Relaxed structures from a DFT study of an adlayer of NH3 on Si/Ti-terminated Ti5Si3(0001)

They can include metastable forms and reference structures, such as a clean host or a free molecule. Learned potentials proposed many of the starting structures, and made any amorphous part.

A slab (H18N6Si36Ti54, net moment 2.1 μB), relaxed in rev-vdW-DF2 with the first 48 atoms held:
114
Lattice="12.894 0 0 -6.447 11.1665 0 0 0 25" pbc="T T F"
Si 6.447 0.807 6
Si 2.525 1.458 6
Si 10.369 1.458 6
Ti 0 1.858 6
Ti 4.838 2.793 6
Ti 8.056 2.793 6
Si 0 4.529 6
Si 3.922 5.18 6
Si 8.972 5.18 6
Ti 6.447 5.58 6
Ti -1.609 6.515 6
Ti 1.609 6.515 6
Si 6.447 8.251 6
Si -2.525 8.902 6
Si 2.525 8.902 6
Ti 0 9.303 6
Ti -4.838 10.237 6
Ti 4.838 10.237 6
Ti 4.298 0 7.276
Ti 8.596 0 7.276
Ti -2.149 3.722 7.276
Ti 2.149 3.722 7.276
Ti -4.298 7.444 7.276
Ti 4.298 7.444 7.276
Ti 1.609 0.929 8.552
Ti 11.285 0.929 8.552
Ti 6.447 1.864 8.552
Si 3.922 2.264 8.552
Si 8.972 2.264 8.552
Si 0 2.915 8.552
Ti 4.838 4.651 8.552
Ti 8.056 4.651 8.552
Ti 0 5.586 8.552
Si -2.525 5.987 8.552
Si 2.525 5.987 8.552
Si 6.447 6.637 8.552
Ti -1.609 8.373 8.552
Ti 1.609 8.373 8.552
Ti 6.447 9.308 8.552
Si -3.922 9.709 8.552
Si 3.922 9.709 8.552
Si 0 10.36 8.552
Ti 4.298 0 9.829
Ti 8.596 0 9.829
Ti -2.149 3.722 9.829
Ti 2.149 3.722 9.829
Ti -4.298 7.444 9.829
Ti 4.298 7.444 9.829
Ti 1.581 6.536 11.048
Ti 0.005 9.271 11.049
Si 6.443 0.775 11.137
Si 2.55 1.472 11.079
Si 10.339 1.471 11.137
Ti 0 1.819 11.07
Ti 4.853 2.804 11.069
Ti 8.028 2.808 11.063
Si -0.001 4.499 11.126
Si 3.892 5.196 11.132
Si 9 5.199 11.135
Ti 6.445 5.556 11.06
Ti -1.578 6.532 11.062
Si 6.445 8.214 11.082
Si -2.545 8.915 11.119
Si 2.552 8.919 11.065
Ti -4.866 10.249 11.066
Ti 4.863 10.247 11.079
Ti -2.146 3.716 12.522
Ti 2.137 3.71 12.514
Ti -4.301 7.469 12.516
Ti 4.284 7.465 12.509
Ti 2.155 11.15 12.518
Ti -2.176 11.159 12.518
Ti 1.602 0.929 13.443
Ti 1.578 8.358 13.406
Ti 6.423 9.323 13.439
Ti 11.232 0.935 13.63
Ti 6.43 1.836 13.601
Si 3.925 2.273 13.634
Si 8.925 2.282 13.605
Si -0.003 2.857 13.627
Ti 4.821 4.662 13.593
Ti 8.053 4.67 13.587
Ti -0.004 5.547 13.603
Si -2.499 6.009 13.581
Si 2.486 6.012 13.573
Si 6.433 6.638 13.604
Ti -1.657 8.398 13.607
Si -0.005 10.313 13.578
Si -3.995 9.742 13.657
Si 3.929 9.703 13.671
N 6.416 1.427 15.844
N 4.487 4.904 15.829
N 8.333 4.915 15.835
N 11.099 0.975 15.88
N 0.106 5.278 15.858
N -1.897 8.617 15.853
H 7.079 0.662 16.01
H 0.71 4.468 16.041
H 4.335 5.904 16.003
H 8.267 5.922 16.021
H -2.15 9.592 16.043
H 5.472 1.107 16.086
H 3.633 4.39 16.067
H 9.282 4.594 16.056
H 10.287 0.437 16.197
H 11.949 0.536 16.245
H 11.04 1.934 16.236
H -2.649 8.014 16.2
H -0.816 5.102 16.267
H 0.522 6.106 16.291
H -1.027 8.4 16.343
H 6.663 2.213 16.449
H 7.673 4.425 16.443
H 5.243 4.577 16.435

A slab (H18N6Si36Ti54, net moment 1.6 μB), relaxed in rev-vdW-DF2 with the first 48 atoms held:
114
Lattice="12.894 0 0 -6.447 11.1665 0 0 0 25" pbc="T T F"
Si 6.447 0.807 6
Si 2.525 1.458 6
Si 10.369 1.458 6
Ti 0 1.858 6
Ti 4.838 2.793 6
Ti 8.056 2.793 6
Si 0 4.529 6
Si 3.922 5.18 6
Si 8.972 5.18 6
Ti 6.447 5.58 6
Ti -1.609 6.515 6
Ti 1.609 6.515 6
Si 6.447 8.251 6
Si -2.525 8.902 6
Si 2.525 8.902 6
Ti 0 9.303 6
Ti -4.838 10.237 6
Ti 4.838 10.237 6
Ti 4.298 0 7.276
Ti 8.596 0 7.276
Ti -2.149 3.722 7.276
Ti 2.149 3.722 7.276
Ti -4.298 7.444 7.276
Ti 4.298 7.444 7.276
Ti 1.609 0.929 8.552
Ti 11.285 0.929 8.552
Ti 6.447 1.864 8.552
Si 3.922 2.264 8.552
Si 8.972 2.264 8.552
Si 0 2.915 8.552
Ti 4.838 4.651 8.552
Ti 8.056 4.651 8.552
Ti 0 5.586 8.552
Si -2.525 5.987 8.552
Si 2.525 5.987 8.552
Si 6.447 6.637 8.552
Ti -1.609 8.373 8.552
Ti 1.609 8.373 8.552
Ti 6.447 9.308 8.552
Si -3.922 9.709 8.552
Si 3.922 9.709 8.552
Si 0 10.36 8.552
Ti 4.298 0 9.829
Ti 8.596 0 9.829
Ti -2.149 3.722 9.829
Ti 2.149 3.722 9.829
Ti -4.298 7.444 9.829
Ti 4.298 7.444 9.829
Ti 4.869 2.808 11.048
Ti 8.026 2.805 11.047
Si 6.448 0.775 11.066
Si 2.553 1.476 11.132
Si 10.343 1.478 11.137
Ti 0.001 1.839 11.068
Si -0.001 4.5 11.078
Si 3.895 5.197 11.127
Si 8.992 5.19 11.119
Ti 6.446 5.545 11.062
Ti -1.586 6.534 11.069
Ti 1.574 6.535 11.07
Si 6.45 8.217 11.136
Si -2.556 8.923 11.082
Si 2.551 8.921 11.136
Ti -0.005 9.275 11.08
Ti -4.859 10.252 11.058
Ti 4.865 10.254 11.063
Ti 4.324 0.004 12.509
Ti 8.578 0.003 12.519
Ti 2.144 3.738 12.514
Ti -2.142 3.752 12.518
Ti -4.275 7.433 12.516
Ti 4.29 7.447 12.522
Ti 6.449 1.906 13.406
Ti 0.004 5.589 13.443
Ti -1.588 8.39 13.439
Ti 1.624 0.935 13.593
Ti 11.271 0.958 13.6
Si 3.962 2.286 13.573
Si 8.936 2.291 13.576
Si 0.006 2.909 13.634
Ti 4.809 4.673 13.604
Ti 8.099 4.679 13.608
Si 2.476 6.018 13.625
Si 6.453 6.606 13.58
Ti 1.644 8.417 13.63
Ti 6.465 9.306 13.586
Si -3.914 9.72 13.6
Si 3.961 9.741 13.607
Si -2.458 6.034 13.66
Si -0.008 10.356 13.671
N 2.007 1.095 15.829
N 10.925 1.19 15.841
N 6.529 8.937 15.834
N 4.515 4.709 15.858
N 8.402 4.781 15.855
N 1.742 8.509 15.88
H 2.963 0.759 15.989
H 9.944 0.949 16.024
H 9.38 4.542 16.048
H 3.513 4.577 16.035
H 5.806 8.238 16.035
H 7.45 8.535 16.038
H 1.954 2.087 16.084
H 11.069 2.181 16.058
H 8.226 5.728 16.202
H 0.939 7.987 16.242
H 2.604 8.084 16.236
H 1.676 9.48 16.198
H 5.032 3.941 16.294
H 7.796 4.117 16.343
H 4.81 5.599 16.27
H 1.371 0.569 16.431
H 6.378 9.745 16.443
H 11.522 0.63 16.453

A slab (H24N8Si36Ti54, net moment 2.1 μB), relaxed in rev-vdW-DF2 with the first 48 atoms held:
122
Lattice="12.894 0 0 -6.447 11.1665 0 0 0 25" pbc="T T F"
Si 6.447 0.807 6
Si 2.525 1.458 6
Si 10.369 1.458 6
Ti 0 1.858 6
Ti 4.838 2.793 6
Ti 8.056 2.793 6
Si 0 4.529 6
Si 3.922 5.18 6
Si 8.972 5.18 6
Ti 6.447 5.58 6
Ti -1.609 6.515 6
Ti 1.609 6.515 6
Si 6.447 8.251 6
Si -2.525 8.902 6
Si 2.525 8.902 6
Ti 0 9.303 6
Ti -4.838 10.237 6
Ti 4.838 10.237 6
Ti 4.298 0 7.276
Ti 8.596 0 7.276
Ti -2.149 3.722 7.276
Ti 2.149 3.722 7.276
Ti -4.298 7.444 7.276
Ti 4.298 7.444 7.276
Ti 1.609 0.929 8.552
Ti 11.285 0.929 8.552
Ti 6.447 1.864 8.552
Si 3.922 2.264 8.552
Si 8.972 2.264 8.552
Si 0 2.915 8.552
Ti 4.838 4.651 8.552
Ti 8.056 4.651 8.552
Ti 0 5.586 8.552
Si -2.525 5.987 8.552
Si 2.525 5.987 8.552
Si 6.447 6.637 8.552
Ti -1.609 8.373 8.552
Ti 1.609 8.373 8.552
Ti 6.447 9.308 8.552
Si -3.922 9.709 8.552
Si 3.922 9.709 8.552
Si 0 10.36 8.552
Ti 4.298 0 9.829
Ti 8.596 0 9.829
Ti -2.149 3.722 9.829
Ti 2.149 3.722 9.829
Ti -4.298 7.444 9.829
Ti 4.298 7.444 9.829
Ti 1.582 6.531 11.05
Ti -4.869 10.25 11.05
Si 6.447 0.78 11.129
Si 2.55 1.471 11.127
Si 10.344 1.472 11.127
Ti 0 1.823 11.061
Ti 4.861 2.81 11.06
Ti 8.031 2.81 11.059
Si 0 4.497 11.123
Si 3.894 5.199 11.129
Si 8.999 5.198 11.129
Ti 6.447 5.557 11.062
Ti -1.583 6.531 11.05
Si 6.447 8.217 11.071
Si -2.549 8.918 11.123
Si 2.548 8.918 11.122
Ti -0.001 9.277 11.054
Ti 4.867 10.249 11.053
Ti 4.295 0.005 12.512
Ti 8.6 0.004 12.511
Ti 2.148 3.719 12.508
Ti 10.745 3.719 12.51
Ti 4.306 7.458 12.505
Ti 8.588 7.454 12.502
Ti 6.448 9.346 13.418
Ti 1.632 0.945 13.606
Ti 11.261 0.944 13.607
Ti 6.449 1.851 13.595
Si 3.952 2.292 13.598
Si 8.938 2.293 13.597
Si 0.001 2.882 13.587
Ti 4.835 4.673 13.59
Ti 8.059 4.678 13.593
Ti 0.004 5.576 13.582
Si -2.499 6.007 13.567
Si 2.501 6.008 13.566
Si 6.446 6.648 13.618
Ti -1.632 8.383 13.589
Ti 1.63 8.389 13.591
Si -3.962 9.728 13.588
Si 3.964 9.729 13.598
Si -0.001 10.325 13.58
N 4.565 4.857 15.846
N 8.327 4.935 15.843
N 0.029 5.235 15.839
N -1.971 8.542 15.843
N 1.976 8.565 15.839
N 1.875 0.967 15.864
N 11.027 1.023 15.869
N 6.478 1.538 15.866
H 6.921 0.619 15.996
H 0.745 4.516 15.999
H 3.585 4.629 16.048
H 8.431 5.947 15.98
H -2.979 8.411 15.993
H 2.137 9.56 16.032
H 2.835 0.667 16.066
H 10.026 0.937 16.084
H 9.194 4.47 16.133
H -0.88 4.854 16.127
H 4.74 5.833 16.108
H 2.836 8.054 16.069
H -1.72 9.489 16.148
H 5.526 1.494 16.244
H 11.522 0.243 16.309
H 1.234 0.298 16.301
H 1.726 1.897 16.269
H 11.371 1.909 16.252
H 7.021 2.229 16.391
H 5.157 4.247 16.416
H 7.565 4.612 16.445
H 0.251 6.043 16.428
H -1.467 7.864 16.419
H 1.221 8.239 16.449

A slab (H27N9Si36Ti54, net moment 2.1 μB), relaxed in rev-vdW-DF2 with the first 48 atoms held:
126
Lattice="12.894 0 0 -6.447 11.1665 0 0 0 25" pbc="T T F"
Si 6.447 0.807 6
Si 2.525 1.458 6
Si 10.369 1.458 6
Ti 0 1.858 6
Ti 4.838 2.793 6
Ti 8.056 2.793 6
Si 0 4.529 6
Si 3.922 5.18 6
Si 8.972 5.18 6
Ti 6.447 5.58 6
Ti -1.609 6.515 6
Ti 1.609 6.515 6
Si 6.447 8.251 6
Si -2.525 8.902 6
Si 2.525 8.902 6
Ti 0 9.303 6
Ti -4.838 10.237 6
Ti 4.838 10.237 6
Ti 4.298 0 7.276
Ti 8.596 0 7.276
Ti -2.149 3.722 7.276
Ti 2.149 3.722 7.276
Ti -4.298 7.444 7.276
Ti 4.298 7.444 7.276
Ti 1.609 0.929 8.552
Ti 11.285 0.929 8.552
Ti 6.447 1.864 8.552
Si 3.922 2.264 8.552
Si 8.972 2.264 8.552
Si 0 2.915 8.552
Ti 4.838 4.651 8.552
Ti 8.056 4.651 8.552
Ti 0 5.586 8.552
Si -2.525 5.987 8.552
Si 2.525 5.987 8.552
Si 6.447 6.637 8.552
Ti -1.609 8.373 8.552
Ti 1.609 8.373 8.552
Ti 6.447 9.308 8.552
Si -3.922 9.709 8.552
Si 3.922 9.709 8.552
Si 0 10.36 8.552
Ti 4.298 0 9.829
Ti 8.596 0 9.829
Ti -2.149 3.722 9.829
Ti 2.149 3.722 9.829
Ti -4.298 7.444 9.829
Ti 4.298 7.444 9.829
Si 6.447 0.777 11.124
Si 2.55 1.472 11.123
Si 10.343 1.473 11.124
Ti 0 1.828 11.052
Ti 4.863 2.808 11.053
Ti 8.03 2.808 11.052
Si 0 4.5 11.123
Si 3.896 5.196 11.124
Si 8.997 5.194 11.124
Ti 6.447 5.551 11.053
Ti -1.584 6.531 11.052
Ti 1.583 6.53 11.051
Si 6.447 8.222 11.123
Si -2.551 8.918 11.124
Si 2.55 8.916 11.123
Ti 0 9.272 11.052
Ti -4.864 10.253 11.051
Ti 4.863 10.253 11.052
Ti 4.297 0.001 12.506
Ti 8.596 -0.001 12.502
Ti -2.149 3.722 12.505
Ti 2.148 3.721 12.502
Ti 4.299 7.446 12.506
Ti 8.594 7.443 12.502
Ti 1.617 0.938 13.589
Ti 11.273 0.931 13.588
Ti 6.452 1.848 13.59
Si 3.951 2.282 13.577
Si 8.943 2.28 13.574
Si 0 2.883 13.576
Ti 4.822 4.656 13.59
Ti 8.066 4.661 13.59
Ti 0.004 5.573 13.588
Si -2.497 6.003 13.575
Si 2.497 6.003 13.572
Si 6.446 6.604 13.578
Ti -1.625 8.377 13.588
Ti 1.619 8.383 13.588
Ti 6.451 9.297 13.588
Si -3.951 9.725 13.573
Si 3.95 9.725 13.576
Si -0.001 10.326 13.574
N 10.977 1.094 15.849
N 0.012 5.241 15.849
N -1.918 8.538 15.85
N 1.901 8.555 15.85
N 6.459 8.963 15.85
N 1.904 1.111 15.85
N 6.459 1.515 15.852
N 4.528 4.816 15.851
N 8.351 4.833 15.851
H 7.092 0.723 16.018
H 9.973 0.944 16.012
H 2.285 2.052 16.012
H 0.648 4.452 16.015
H 3.524 4.667 16.016
H 8.721 5.778 16.016
H 7.092 8.171 16.016
H -2.923 8.394 16.012
H 2.278 9.497 16.014
H 2.603 0.424 16.154
H 5.516 1.244 16.154
H 11.214 2.046 16.151
H 9.058 4.153 16.154
H -0.93 4.966 16.151
H 4.766 5.768 16.154
H 2.602 7.87 16.155
H 5.516 8.692 16.152
H -1.675 9.487 16.154
H 11.495 0.425 16.426
H 1.063 1.006 16.426
H 6.777 2.301 16.427
H 5.047 4.146 16.425
H 7.511 4.717 16.425
H 0.326 6.029 16.424
H -1.406 7.864 16.426
H 1.06 8.446 16.423
H 6.778 9.749 16.424

A slab (H27N9Si36Ti54, net moment 2.1 μB), relaxed in rev-vdW-DF2 with the first 48 atoms held:
126
Lattice="12.894 0 0 -6.447 11.1665 0 0 0 25" pbc="T T F"
Si 6.447 0.807 6
Si 2.525 1.458 6
Si 10.369 1.458 6
Ti 0 1.858 6
Ti 4.838 2.793 6
Ti 8.056 2.793 6
Si 0 4.529 6
Si 3.922 5.18 6
Si 8.972 5.18 6
Ti 6.447 5.58 6
Ti -1.609 6.515 6
Ti 1.609 6.515 6
Si 6.447 8.251 6
Si -2.525 8.902 6
Si 2.525 8.902 6
Ti 0 9.303 6
Ti -4.838 10.237 6
Ti 4.838 10.237 6
Ti 4.298 0 7.276
Ti 8.596 0 7.276
Ti -2.149 3.722 7.276
Ti 2.149 3.722 7.276
Ti -4.298 7.444 7.276
Ti 4.298 7.444 7.276
Ti 1.609 0.929 8.552
Ti 11.285 0.929 8.552
Ti 6.447 1.864 8.552
Si 3.922 2.264 8.552
Si 8.972 2.264 8.552
Si 0 2.915 8.552
Ti 4.838 4.651 8.552
Ti 8.056 4.651 8.552
Ti 0 5.586 8.552
Si -2.525 5.987 8.552
Si 2.525 5.987 8.552
Si 6.447 6.637 8.552
Ti -1.609 8.373 8.552
Ti 1.609 8.373 8.552
Ti 6.447 9.308 8.552
Si -3.922 9.709 8.552
Si 3.922 9.709 8.552
Si 0 10.36 8.552
Ti 4.298 0 9.829
Ti 8.596 0 9.829
Ti -2.149 3.722 9.829
Ti 2.149 3.722 9.829
Ti -4.298 7.444 9.829
Ti 4.298 7.444 9.829
Si 6.447 0.777 11.123
Si 2.55 1.472 11.123
Si 10.343 1.473 11.124
Ti 0 1.828 11.052
Ti 4.863 2.808 11.053
Ti 8.03 2.808 11.051
Si 0 4.5 11.123
Si 3.896 5.196 11.125
Si 8.997 5.194 11.123
Ti 6.447 5.551 11.053
Ti -1.584 6.53 11.053
Ti 1.583 6.53 11.051
Si 6.447 8.222 11.123
Si -2.551 8.918 11.124
Si 2.55 8.916 11.123
Ti 0 9.273 11.053
Ti -4.864 10.253 11.05
Ti 4.863 10.253 11.052
Ti 4.298 0.002 12.506
Ti 8.595 -0.001 12.503
Ti -2.149 3.723 12.506
Ti 2.149 3.721 12.503
Ti 4.299 7.446 12.506
Ti 8.595 7.443 12.503
Ti 1.617 0.937 13.589
Ti 11.272 0.932 13.589
Ti 6.451 1.849 13.59
Si 3.951 2.282 13.578
Si 8.944 2.281 13.574
Si 0 2.883 13.576
Ti 4.822 4.656 13.59
Ti 8.067 4.662 13.59
Ti 0.004 5.572 13.588
Si -2.497 6.003 13.576
Si 2.497 6.003 13.572
Si 6.447 6.604 13.578
Ti -1.624 8.377 13.588
Ti 1.619 8.384 13.588
Ti 6.451 9.298 13.589
Si -3.95 9.724 13.573
Si 3.95 9.726 13.576
Si -0.001 10.327 13.576
N 10.98 1.095 15.85
N 6.458 8.969 15.85
N 1.903 1.108 15.851
N 6.458 1.521 15.851
N 4.527 4.817 15.852
N 8.344 4.831 15.852
N 0.016 5.243 15.851
N -1.911 8.531 15.851
N 1.896 8.555 15.85
H 7.114 0.749 16.023
H 9.98 0.927 16.017
H 2.293 2.045 16.012
H 0.632 4.436 16.01
H 3.523 4.667 16.013
H 8.718 5.774 16.018
H 7.096 8.181 16.019
H -2.916 8.392 16.015
H 2.272 9.498 16.014
H 5.522 1.221 16.146
H 11.2 2.052 16.147
H 2.594 0.414 16.156
H 9.046 4.147 16.158
H -0.93 4.992 16.161
H 4.763 5.769 16.154
H 2.597 7.872 16.159
H 5.517 8.692 16.15
H -1.662 9.476 16.162
H 11.512 0.437 16.428
H 1.06 1.013 16.425
H 6.748 2.317 16.426
H 5.044 4.148 16.43
H 7.501 4.72 16.422
H 0.358 6.021 16.422
H -1.401 7.849 16.419
H 1.053 8.447 16.421
H 6.77 9.759 16.423

A slab (H27N9Si36Ti54, net moment 2.1 μB), relaxed in rev-vdW-DF2 with the first 48 atoms held:
126
Lattice="12.894 0 0 -6.447 11.1665 0 0 0 25" pbc="T T F"
Si 6.447 0.807 6
Si 2.525 1.458 6
Si 10.369 1.458 6
Ti 0 1.858 6
Ti 4.838 2.793 6
Ti 8.056 2.793 6
Si 0 4.529 6
Si 3.922 5.18 6
Si 8.972 5.18 6
Ti 6.447 5.58 6
Ti -1.609 6.515 6
Ti 1.609 6.515 6
Si 6.447 8.251 6
Si -2.525 8.902 6
Si 2.525 8.902 6
Ti 0 9.303 6
Ti -4.838 10.237 6
Ti 4.838 10.237 6
Ti 4.298 0 7.276
Ti 8.596 0 7.276
Ti -2.149 3.722 7.276
Ti 2.149 3.722 7.276
Ti -4.298 7.444 7.276
Ti 4.298 7.444 7.276
Ti 1.609 0.929 8.552
Ti 11.285 0.929 8.552
Ti 6.447 1.864 8.552
Si 3.922 2.264 8.552
Si 8.972 2.264 8.552
Si 0 2.915 8.552
Ti 4.838 4.651 8.552
Ti 8.056 4.651 8.552
Ti 0 5.586 8.552
Si -2.525 5.987 8.552
Si 2.525 5.987 8.552
Si 6.447 6.637 8.552
Ti -1.609 8.373 8.552
Ti 1.609 8.373 8.552
Ti 6.447 9.308 8.552
Si -3.922 9.709 8.552
Si 3.922 9.709 8.552
Si 0 10.36 8.552
Ti 4.298 0 9.829
Ti 8.596 0 9.829
Ti -2.149 3.722 9.829
Ti 2.149 3.722 9.829
Ti -4.298 7.444 9.829
Ti 4.298 7.444 9.829
Si 6.447 0.777 11.123
Si 2.55 1.472 11.123
Si 10.343 1.473 11.124
Ti 0 1.828 11.052
Ti 4.863 2.808 11.053
Ti 8.03 2.808 11.051
Si 0 4.5 11.123
Si 3.896 5.196 11.124
Si 8.997 5.194 11.123
Ti 6.447 5.551 11.053
Ti -1.584 6.531 11.053
Ti 1.583 6.53 11.051
Si 6.447 8.222 11.123
Si -2.551 8.918 11.124
Si 2.55 8.916 11.123
Ti 0 9.273 11.053
Ti -4.864 10.252 11.05
Ti 4.863 10.253 11.052
Ti 4.298 0.002 12.506
Ti 8.595 -0.001 12.503
Ti -2.149 3.723 12.506
Ti 2.148 3.721 12.503
Ti 4.299 7.445 12.506
Ti 8.595 7.443 12.503
Ti 1.617 0.937 13.588
Ti 11.272 0.932 13.589
Ti 6.451 1.848 13.59
Si 3.951 2.281 13.578
Si 8.944 2.281 13.574
Si 0 2.883 13.576
Ti 4.821 4.656 13.59
Ti 8.068 4.662 13.59
Ti 0.004 5.572 13.588
Si -2.497 6.003 13.576
Si 2.497 6.003 13.573
Si 6.446 6.604 13.578
Ti -1.625 8.378 13.588
Ti 1.62 8.384 13.588
Ti 6.451 9.297 13.588
Si -3.95 9.724 13.573
Si 3.95 9.725 13.576
Si -0.001 10.327 13.576
N 1.898 1.108 15.85
N 10.981 1.091 15.85
N 0.013 5.245 15.849
N -1.914 8.535 15.85
N 1.898 8.553 15.849
N 6.46 8.969 15.85
N 6.46 1.523 15.851
N 4.532 4.814 15.851
N 8.346 4.83 15.851
H 7.094 0.731 16.018
H 9.977 0.942 16.014
H 2.273 2.05 16.013
H 0.645 4.452 16.015
H 3.53 4.662 16.017
H 8.717 5.775 16.017
H 7.088 8.172 16.014
H -2.917 8.386 16.014
H 2.27 9.497 16.015
H 2.601 0.425 16.154
H 5.518 1.251 16.155
H 11.22 2.042 16.154
H 9.052 4.15 16.156
H -0.929 4.975 16.154
H 4.767 5.766 16.154
H 2.603 7.871 16.154
H 5.516 8.702 16.155
H -1.676 9.486 16.155
H 11.498 0.419 16.425
H 1.057 0.998 16.424
H 6.779 2.31 16.424
H 5.053 4.145 16.426
H 7.505 4.716 16.425
H 0.334 6.031 16.423
H -1.396 7.864 16.424
H 1.057 8.439 16.423
H 6.785 9.752 16.424

A slab (H30N10Si36Ti54, net moment 3.3 μB), relaxed in rev-vdW-DF2 with the first 48 atoms held:
130
Lattice="12.894 0 0 -6.447 11.1665 0 0 0 25" pbc="T T F"
Si 6.447 0.807 6
Si 2.525 1.458 6
Si 10.369 1.458 6
Ti 0 1.858 6
Ti 4.838 2.793 6
Ti 8.056 2.793 6
Si 0 4.529 6
Si 3.922 5.18 6
Si 8.972 5.18 6
Ti 6.447 5.58 6
Ti -1.609 6.515 6
Ti 1.609 6.515 6
Si 6.447 8.251 6
Si -2.525 8.902 6
Si 2.525 8.902 6
Ti 0 9.303 6
Ti -4.838 10.237 6
Ti 4.838 10.237 6
Ti 4.298 0 7.276
Ti 8.596 0 7.276
Ti -2.149 3.722 7.276
Ti 2.149 3.722 7.276
Ti -4.298 7.444 7.276
Ti 4.298 7.444 7.276
Ti 1.609 0.929 8.552
Ti 11.285 0.929 8.552
Ti 6.447 1.864 8.552
Si 3.922 2.264 8.552
Si 8.972 2.264 8.552
Si 0 2.915 8.552
Ti 4.838 4.651 8.552
Ti 8.056 4.651 8.552
Ti 0 5.586 8.552
Si -2.525 5.987 8.552
Si 2.525 5.987 8.552
Si 6.447 6.637 8.552
Ti -1.609 8.373 8.552
Ti 1.609 8.373 8.552
Ti 6.447 9.308 8.552
Si -3.922 9.709 8.552
Si 3.922 9.709 8.552
Si 0 10.36 8.552
Ti 4.298 0 9.829
Ti 8.596 0 9.829
Ti -2.149 3.722 9.829
Ti 2.149 3.722 9.829
Ti -4.298 7.444 9.829
Ti 4.298 7.444 9.829
Ti 4.874 2.814 11.023
Ti 8.018 2.812 11.01
Ti 6.446 5.539 11.017
Si 6.442 0.769 11.123
Si 2.553 1.475 11.127
Ti -0.002 1.831 11.07
Si 0.002 4.502 11.121
Si 3.897 5.198 11.113
Si 8.995 5.197 11.117
Ti -1.585 6.527 11.065
Ti 1.584 6.529 11.05
Si 6.445 8.218 11.13
Si -2.548 8.912 11.108
Si 2.543 8.913 11.113
Ti -0.002 9.269 11.057
Ti -4.866 10.254 11.083
Ti 4.856 10.251 11.077
Si 10.337 1.477 11.185
Ti 2.155 3.736 12.494
Ti -2.141 3.756 12.498
Ti -4.282 7.462 12.505
Ti 4.285 7.452 12.499
Ti -2.171 11.141 12.504
Ti 2.132 11.136 12.503
Si 8.939 2.273 13.445
Si 3.979 2.292 13.494
Si 6.448 6.572 13.484
Ti 1.698 1.004 13.608
Ti 6.456 1.86 13.574
Si 0.012 2.912 13.562
Ti 8.051 4.633 13.569
Ti 4.829 4.654 13.573
Ti 0.005 5.598 13.59
Si -2.507 6.007 13.603
Si 2.502 6.007 13.577
Ti -1.643 8.384 13.599
Ti 1.594 8.377 13.587
Ti 6.417 9.19 13.614
Si -3.997 9.737 13.635
Si 3.931 9.73 13.593
Si -0.018 10.334 13.582
Ti 11.257 0.97 13.739
H -5.926 10.719 15.418
N 12.574 0.167 15.488
H 10.573 2.903 15.537
H 3.38 0.884 15.637
N 6.567 1.546 15.843
N 4.486 4.709 15.838
H 7.047 7.704 15.846
H 7.247 0.779 15.941
N 2.409 1.129 15.883
N 10.556 1.942 15.909
H 3.476 4.527 15.915
N 8.237 4.866 15.854
N 0.048 5.282 15.859
H 8.758 5.75 15.943
H 5.427 8.028 15.943
N -1.91 8.538 15.866
N 6.356 8.463 15.879
N 1.873 8.577 15.851
H -0.028 1.025 15.963
H 0.557 4.398 15.994
H -2.917 8.425 16.042
H 2.314 9.498 15.978
H 5.404 10.849 16.027
H 9.576 1.702 16.093
H 5.68 1.224 16.247
H 2.416 2.095 16.233
H -0.901 5.168 16.233
H 2.526 7.862 16.193
H -1.634 9.474 16.184
H 8.777 4.143 16.343
H 7.337 4.981 16.33
H 4.667 5.629 16.257
H 6.901 2.343 16.394
H 4.977 3.996 16.387
H 0.531 6.01 16.393
H -1.409 7.837 16.419
H 1.021 8.55 16.419
H 2.114 0.509 16.647
H 6.52 9.008 16.735
H 11.071 1.92 16.8
